Crystal record: MgAg2GeSe4 (Ama2)

This crystal was built from MgCu2GeSe4 (I-42m; itself a constructed crystal) by replacing Cu by Ag, then rearranging the Ag and Ge atoms into a pattern of space group Ama2.

Method
r2SCAN: meta-GGA DFT (VASP), gave the structure
PBEsol: plane-wave DFT (VASP), relaxed for itself
MACE-MPA-0: machine-learned potential, relaxed for itself

Computing times, on virtual CPUs of a shared Intel Xeon server
Method | k-points | One run
r2SCAN (VASP) | 5×5×4 | not given
r2SCAN (GPAW) | 5×5×4 | 31 min on 8 CPUs
PBEsol (VASP) | 5×5×4 | not given
revTPSS (VASP) | 5×5×4 | not given
HSE06 (VASP) | 3×3×2 | not given
MACE-MPA-0 | n/a | under 1 s on 1 CPU
One run is the wall time to compute the 16-atom cell from scratch, at fixed geometry with those k-points, plus any analysis of its bands, orbitals and charges, which differs between methods.

The density of states is a broadened average over interpolated bands, and can be 20% or more from the value at the Fermi level itself.

Structure
data_MgAg2GeSe4
_symmetry_space_group_name_H-M 'Ama2'
_symmetry_Int_Tables_number 40
_cell_length_a 8.902
_cell_length_b 8.372
_cell_length_c 11.18
_cell_angle_alpha 90
_cell_angle_beta 90
_cell_angle_gamma 90
loop_
_atom_site_label
_atom_site_fract_x
_atom_site_fract_y
_atom_site_fract_z
Mg1 0.25 0.2288 0.75
Ag1 0 0 0.9961
Ge1 0 0 0.4946
Ag2 0.25 0.2633 0.2412
Se1 0.25 0.4975 0.3884
Se2 0.75 0.0052 0.3845
Se3 0.0051 0.2319 0.6226

Properties
Property | Method and value
Formation energy (eV/atom) | r2SCAN gives −0.426, PBEsol gives −0.322, MACE-MPA-0 gives −0.369
Volume per atom (Å³) | r2SCAN gives 26.04, PBEsol gives 25.44, MACE-MPA-0 gives 27.04
Density of states within 0.4 eV of E_F (states/eV per atom) | r2SCAN gives 0.39, PBEsol gives 0.38

It has no band gap in r2SCAN, and the states at the Fermi level are mainly Se p and Ag d.

Stability
At 0 K, MACE-MPA-0 finds it unstable, with imaginary vibration at the zone centre (down to 91i cm⁻¹). In r2SCAN another ordering, of space group C2, lies 124 meV/atom lower.